Relaxed structures: TiN(001) on Mo2C(110) (ζ-Fe2N structure)

The metal film is strained to fit the substrate, and the learned potential PET-MAD placed it. DFT then relaxed the substrate's upper half and the film's two nearest planes, with the rest of the film rigid.

The substrate's slab alone (24 C and 48 Mo atoms), relaxed in r2SCAN+rVV10:
72
Lattice="-7.6644 5.1975 0 -7.6644 -5.1975 0 0 0 29.2737" pbc="T T F"
Mo -7.199 -4.809 5.5
Mo -7.199 0.388 5.5
Mo -11.03 2.209 5.5
Mo -3.366 2.209 5.5
C -6.528 -1.41 5.952
C -10.361 -1.188 5.951
C -2.696 -1.188 5.951
C -6.528 3.788 5.952
Mo -8.489 -2.085 6.356
Mo -12.32 -0.514 6.356
Mo -4.656 -0.514 6.356
Mo -8.489 3.112 6.356
Mo -5.802 -2.974 7.127
Mo -9.634 0.374 7.127
Mo -1.97 0.374 7.127
Mo -5.802 2.224 7.127
C -7.717 -3.892 7.167
C -11.549 1.293 7.166
C -7.717 1.306 7.167
C -3.885 1.293 7.166
Mo -10.766 -2.167 8.102
Mo -14.597 -0.432 8.102
Mo -6.932 -0.432 8.102
Mo -10.766 3.03 8.102
Mo -8.235 -2.992 8.992
Mo -12.068 0.393 8.992
Mo -4.404 0.393 8.992
Mo -8.235 2.206 8.992
Mo -5.556 -2.185 9.909
Mo -9.388 -0.414 9.909
Mo -1.724 -0.414 9.909
Mo -5.556 3.013 9.909
C -11.317 -1.299 9.95
C -7.485 -1.299 9.95
C -3.652 -1.299 9.95
C -7.485 3.898 9.95
C -8.639 -3.893 10.86
Mo -10.572 -3.02 10.868
Mo -14.405 0.42 10.868
Mo -6.74 0.42 10.868
C -12.472 1.294 10.86
C -8.639 1.304 10.86
C -4.807 1.294 10.86
Mo -10.572 2.178 10.868
Mo -7.9 -2.201 11.816
Mo -11.732 -0.398 11.815
Mo -4.068 -0.398 11.815
Mo -7.9 2.996 11.816
Mo -5.368 -3.035 12.701
Mo -9.199 0.436 12.701
Mo -1.535 0.436 12.701
Mo -5.368 2.163 12.701
C -12.252 -1.296 13.638
C -8.42 -1.303 13.638
C -4.587 -1.296 13.638
C -8.42 3.895 13.638
Mo -10.332 -2.222 13.682
Mo -14.164 -0.378 13.683
Mo -6.5 -0.378 13.683
Mo -10.332 2.976 13.682
Mo -7.649 -3.115 14.449
Mo -11.481 0.516 14.449
Mo -3.816 0.516 14.449
Mo -7.649 2.082 14.449
C -9.61 -3.784 14.854
C -13.443 1.185 14.854
C -5.779 1.185 14.854
C -9.61 1.413 14.854
Mo -5.109 -2.212 15.303
Mo -8.943 -0.387 15.303
Mo -1.279 -0.387 15.303
Mo -5.109 2.985 15.303

The strained film alone (36 N and 36 Ti atoms), relaxed in r2SCAN+rVV10:
72
Lattice="-7.6644 5.1975 0 -7.6644 -5.1975 0 0 0 29.2737" pbc="T T F"
N -9.388 -3.86 17.541
N -5.13 -3.283 17.541
N -11.943 -2.128 17.541
N -7.685 -1.55 17.541
N -3.427 -0.973 17.541
N -14.497 -0.395 17.541
N -10.239 0.182 17.541
N -5.981 0.76 17.541
N -8.536 2.492 17.541
Ti -7.259 -3.571 17.696
Ti -9.813 -1.839 17.696
Ti -5.555 -1.261 17.696
Ti -1.297 -0.684 17.696
Ti -12.368 -0.107 17.696
Ti -8.11 0.471 17.696
Ti -3.852 1.049 17.696
Ti -10.665 2.203 17.696
Ti -6.407 2.781 17.696
Ti -9.387 -3.86 19.704
N -7.258 -3.571 19.688
Ti -5.129 -3.283 19.704
Ti -11.942 -2.128 19.704
N -9.813 -1.839 19.688
Ti -7.684 -1.55 19.704
N -5.555 -1.261 19.688
Ti -3.426 -0.973 19.704
N -1.297 -0.684 19.688
Ti -14.497 -0.395 19.704
N -12.368 -0.106 19.688
Ti -10.239 0.182 19.704
N -8.11 0.471 19.688
Ti -5.981 0.76 19.704
N -3.852 1.049 19.688
N -10.665 2.203 19.688
Ti -8.536 2.492 19.704
N -6.407 2.781 19.688
N -9.388 -3.86 21.816
Ti -7.259 -3.571 21.816
N -5.13 -3.283 21.816
N -11.943 -2.128 21.816
Ti -9.814 -1.839 21.816
N -7.685 -1.55 21.816
Ti -5.556 -1.261 21.816
N -3.427 -0.973 21.816
Ti -1.298 -0.684 21.816
N -14.498 -0.395 21.816
Ti -12.369 -0.106 21.816
N -10.24 0.182 21.816
Ti -8.111 0.471 21.816
N -5.982 0.76 21.816
Ti -3.853 1.049 21.816
Ti -10.665 2.204 21.816
N -8.536 2.492 21.816
Ti -6.407 2.781 21.816
Ti -9.388 -3.86 23.929
N -7.259 -3.571 23.929
Ti -5.13 -3.283 23.929
Ti -11.943 -2.128 23.929
N -9.814 -1.839 23.929
Ti -7.685 -1.55 23.929
N -5.556 -1.261 23.929
Ti -3.427 -0.973 23.929
N -1.298 -0.684 23.929
Ti -14.498 -0.395 23.929
N -12.369 -0.106 23.929
Ti -10.24 0.182 23.929
N -8.111 0.471 23.929
Ti -5.982 0.76 23.929
N -3.853 1.049 23.929
N -10.665 2.204 23.929
Ti -8.536 2.492 23.929
N -6.407 2.781 23.929
